Relaxed structures: P63/mcm Hf5Al3N(0001) on Fm-3m Rh(111)

1 cell of Hf5Al3N(0001) on 9 of Rh(111), with [2-1-10] along [10-1]; the film is strained by +0.2% and +0.2% in the plane and −0.3% along its normal. The learned potential PET-MAD placed the film on the substrate, for up to three pairs of terminations. DFT then relaxed up to 6 Å on each side of the interface, with the rest of the substrate held and the rest of the film rigid, and the same atoms of each slab alone.

The interface (15 Al, 25 Hf, 5 N and 54 Rh atoms), relaxed in r2SCAN+rVV10:
99
Lattice="8.0494 0 0 -4.0247 6.971 0 0 0 38.4" pbc="T T F"
Rh 1.344 0.774 6.51
Rh 4.027 0.774 6.51
Rh 6.71 0.774 6.51
Rh 0.002 3.098 6.51
Rh 2.685 3.098 6.51
Rh 5.368 3.098 6.51
Rh -1.339 5.421 6.51
Rh 1.344 5.421 6.51
Rh 4.027 5.421 6.51
Rh 0.001 1.547 8.649
Rh 2.684 1.547 8.649
Rh 5.367 1.547 8.649
Rh -1.341 3.87 8.649
Rh 1.342 3.87 8.649
Rh 4.026 3.87 8.649
Rh -2.682 6.194 8.649
Rh 0.001 6.194 8.649
Rh 2.684 6.194 8.649
Rh 0.006 0.005 10.812
Rh 2.689 0.005 10.812
Rh 5.372 0.005 10.812
Rh -1.336 2.328 10.812
Rh 1.348 2.328 10.812
Rh 4.031 2.328 10.812
Rh -2.677 4.652 10.812
Rh 0.006 4.652 10.812
Rh 2.689 4.652 10.812
Rh 1.354 0.776 13.004
Rh 4.047 0.765 13.004
Rh 6.729 0.774 13.012
Rh 0.01 3.105 13.006
Rh 2.696 3.087 13.007
Rh 5.382 3.099 13.012
Rh -1.319 5.423 13.003
Rh 1.371 5.422 13.004
Rh 4.043 5.409 13.009
Rh 2.656 1.549 15.198
Rh -0.018 1.614 15.183
Rh 5.354 1.563 15.164
Rh -1.359 3.91 15.203
Rh 1.332 3.888 15.188
Rh 3.976 3.86 15.191
Rh -2.695 6.212 15.155
Rh 0.036 6.194 15.185
Rh 2.693 6.2 15.209
Rh 0.087 0.126 17.36
Rh 5.462 0.08 17.405
Rh 3.998 2.213 17.389
Rh 6.577 2.418 17.392
Rh 5.198 4.707 17.369
Rh -1.319 6.849 17.356
Rh 1.345 2.393 17.504
Rh 0.009 4.611 17.514
Rh 2.592 4.661 17.529
Al -0.25 1.979 19.348
Al 3.779 3.472 19.35
Al 0.48 6.192 19.358
Hf 2.237 0.866 19.587
Hf -1.726 4.603 19.591
Hf 3.497 6.171 19.588
Hf 5.352 1.558 20.415
Hf 1.34 3.872 20.417
N -2.687 6.199 20.76
Al 2.988 2.086 22.058
Al -1.036 3.341 22.055
Al 2.064 6.193 22.06
Hf 0.416 0.816 22.171
Hf 4.447 4.594 22.172
Hf -0.847 6.21 22.167
Hf 5.365 1.555 23.447
Hf 1.338 3.868 23.453
N -2.685 6.198 23.503
Hf 2.253 0.794 24.893
Al -0.282 2.028 24.892
Al 3.749 3.392 24.889
Hf -1.778 4.621 24.89
Al 0.554 6.202 24.892
Hf 3.543 6.204 24.89
Hf 5.364 1.551 26.295
Hf 1.341 3.873 26.294
N -2.686 6.196 26.295
Hf 0.43 0.802 27.673
Al 2.965 2.039 27.724
Al -1.058 3.38 27.723
Hf 4.455 4.619 27.672
Hf -0.863 6.196 27.676
Al 2.113 6.197 27.72
N -2.687 6.194 28.961
Hf 5.365 1.548 29.154
Hf 1.344 3.874 29.153
Hf 2.229 0.759 30.485
Al -0.312 2.089 30.509
Al 3.709 3.326 30.522
Hf -1.794 4.656 30.487
Al 0.626 6.196 30.518
Hf 3.591 6.195 30.487
N -2.687 6.194 31.51
Hf 5.368 1.552 31.918
Hf 1.332 3.872 31.918

The strained slab of P63/mcm Hf5Al3N(0001) alone (15 Al, 25 Hf and 5 N atoms), relaxed in r2SCAN+rVV10:
45
Lattice="8.0494 0 0 -4.0247 6.971 0 0 0 25.92" pbc="T T F"
Al 0.557 6.186 6.548
Al -0.262 2.015 6.566
Al 3.76 3.382 6.571
Hf 2.278 0.817 6.975
Hf -1.759 4.6 6.97
Hf 3.547 6.183 6.973
Hf 5.38 1.527 7.849
Hf 1.347 3.87 7.851
N -2.669 6.189 8.09
Al 3 2.068 9.422
Al -1.029 3.348 9.431
Al 2.102 6.189 9.44
Hf 0.443 0.815 9.567
Hf 4.46 4.596 9.576
Hf -0.828 6.196 9.565
Hf 5.382 1.546 10.841
Hf 1.355 3.866 10.843
N -2.666 6.192 10.885
Hf 2.27 0.788 12.292
Al -0.265 2.021 12.292
Al 3.765 3.385 12.289
Hf -1.761 4.614 12.289
Al 0.57 6.195 12.292
Hf 3.56 6.197 12.29
Hf 5.38 1.544 13.695
Hf 1.358 3.866 13.693
N -2.669 6.189 13.694
Hf 0.447 0.796 15.072
Al 2.981 2.032 15.123
Al -1.041 3.373 15.122
Hf 4.472 4.612 15.072
Hf -0.846 6.19 15.075
Al 2.13 6.19 15.12
N -2.671 6.187 16.36
Hf 5.381 1.542 16.553
Hf 1.361 3.867 16.552
Hf 2.246 0.752 17.885
Al -0.295 2.082 17.909
Al 3.726 3.319 17.922
Hf -1.777 4.649 17.887
Al 0.643 6.189 17.917
Hf 3.608 6.188 17.886
N -2.671 6.187 18.909
Hf 5.384 1.546 19.317
Hf 1.349 3.865 19.317

The interface (15 Al, 25 Hf, 5 N and 54 Rh atoms), relaxed in r2SCAN+rVV10:
99
Lattice="8.0494 0 0 -4.0247 6.971 0 0 0 38.4" pbc="T T F"
Rh 1.344 0.774 6.551
Rh 4.027 0.774 6.551
Rh 6.71 0.774 6.551
Rh 0.002 3.098 6.551
Rh 2.685 3.098 6.551
Rh 5.368 3.098 6.551
Rh -1.339 5.421 6.551
Rh 1.344 5.421 6.551
Rh 4.027 5.421 6.551
Rh 0.001 1.547 8.69
Rh 2.684 1.547 8.69
Rh 5.367 1.547 8.69
Rh -1.341 3.87 8.69
Rh 1.342 3.87 8.69
Rh 4.026 3.87 8.69
Rh -2.682 6.194 8.69
Rh 0.001 6.194 8.69
Rh 2.684 6.194 8.69
Rh 0.006 0.005 10.853
Rh 2.689 0.005 10.853
Rh 5.372 0.005 10.853
Rh -1.336 2.328 10.853
Rh 1.348 2.328 10.853
Rh 4.031 2.328 10.853
Rh -2.677 4.652 10.853
Rh 0.006 4.652 10.853
Rh 2.689 4.652 10.853
Rh 1.335 0.752 13.05
Rh 4.038 0.754 13.024
Rh 6.719 0.778 13.04
Rh 2.698 3.095 13.023
Rh 5.381 3.09 13.047
Rh 1.35 5.406 13.033
Rh 4.042 5.418 13.046
Rh -0.01 3.087 13.081
Rh -1.364 5.4 13.08
Rh 2.678 1.571 15.122
Rh 5.367 1.57 15.221
Rh 1.32 3.866 15.208
Rh 3.991 3.877 15.228
Rh 0.007 6.165 15.152
Rh 2.651 6.206 15.196
Rh -0.045 1.56 15.289
Rh -2.725 6.212 15.342
Rh -1.38 3.846 15.367
Rh 3.893 0.642 17.195
Rh 2.596 4.686 17.286
Rh 1.502 1.938 17.352
Rh 7.823 0.015 17.521
Rh 5.273 4.638 17.499
Rh -0.283 4.989 17.471
Rh -1.187 2.457 17.889
Rh 3.912 2.736 18.547
Rh 1.451 6.547 18.804
Hf -1.972 6.764 18.842
Hf 1.187 3.675 19.097
N 5.638 1.716 19.4
Al 3.823 5.094 19.607
Hf -1.706 3.473 20.514
Al 0.002 5.873 20.811
Hf 6.608 0.419 20.939
Hf 3.803 1.797 20.878
Al 0.938 1.845 21.115
Hf 2.054 4.313 21.903
Hf -2.596 6.271 21.872
N 5.629 1.926 22.159
Al -0.696 4.681 23.299
Al 2.364 1.809 23.422
Hf 4.74 0.242 23.548
Hf 4.745 3.436 23.529
Hf -0.6 1.867 23.579
Al 3.259 6.05 23.616
N 5.654 1.828 24.871
Hf 1.632 4.152 24.87
Hf -2.393 6.476 24.872
Hf 6.563 0.252 26.273
Al 0.845 1.833 26.275
Hf 3.835 1.835 26.273
Hf -1.48 3.397 26.276
Al 4.035 4.63 26.275
Al 0.016 5.994 26.272
N 5.655 1.828 27.664
Hf 1.631 4.156 27.713
Hf -2.392 6.476 27.713
Hf 4.745 0.248 29.032
Hf -0.568 1.829 29.034
Hf 4.745 3.409 29.03
Al 2.373 1.831 29.168
Al -0.751 4.672 29.169
Al 3.275 5.955 29.169
N 5.656 1.827 30.462
Hf 1.632 4.153 30.717
Hf -2.39 6.477 30.713
Hf 6.576 0.242 31.673
Hf 3.823 1.831 31.674
Hf -1.473 3.419 31.674
Al 4.052 4.612 31.948
Al 0.824 1.829 31.955
Al 0.028 6.018 31.951

The strained slab of P63/mcm Hf5Al3N(0001) alone (15 Al, 25 Hf and 5 N atoms), relaxed in r2SCAN+rVV10:
45
Lattice="8.0494 0 0 -4.0247 6.971 0 0 0 25.92" pbc="T T F"
Hf 1.164 3.197 6.562
Hf -2.866 5.499 6.561
N 5.193 0.879 7.03
Al 0.444 0.865 7.904
Al 3.534 3.728 7.936
Al -0.488 4.979 7.944
Hf 3.408 0.863 8.044
Hf 6.08 2.413 8.036
Hf 2.051 6.293 8.038
Hf 1.175 3.154 9.354
Hf -2.888 5.528 9.356
N 5.182 0.855 9.562
Al 1.946 0.85 10.814
Hf 6.994 0.862 10.84
Hf 4.282 2.428 10.843
Al -1.24 3.678 10.794
Al 2.771 5.016 10.8
Hf 0.256 6.264 10.848
N 5.183 0.861 12.231
Hf 1.161 3.185 12.23
Hf -2.865 5.509 12.232
Al 0.374 0.866 13.635
Hf 3.364 0.868 13.633
Hf 6.098 2.43 13.636
Al 3.563 3.663 13.635
Al -0.456 5.027 13.632
Hf 2.067 6.256 13.633
N 5.184 0.861 15.025
Hf 1.16 3.189 15.074
Hf -2.863 5.509 15.073
Hf 7.01 0.862 16.394
Hf 4.274 2.442 16.391
Hf 0.249 6.252 16.393
Al 1.902 0.865 16.528
Al -1.222 3.705 16.53
Al 2.803 4.988 16.529
N 5.185 0.86 17.822
Hf 1.161 3.186 18.077
Hf -2.861 5.51 18.073
Hf 3.352 0.864 19.035
Hf 6.105 2.452 19.034
Hf 2.08 6.246 19.033
Al 0.353 0.862 19.316
Al 3.581 3.645 19.308
Al -0.443 5.051 19.311
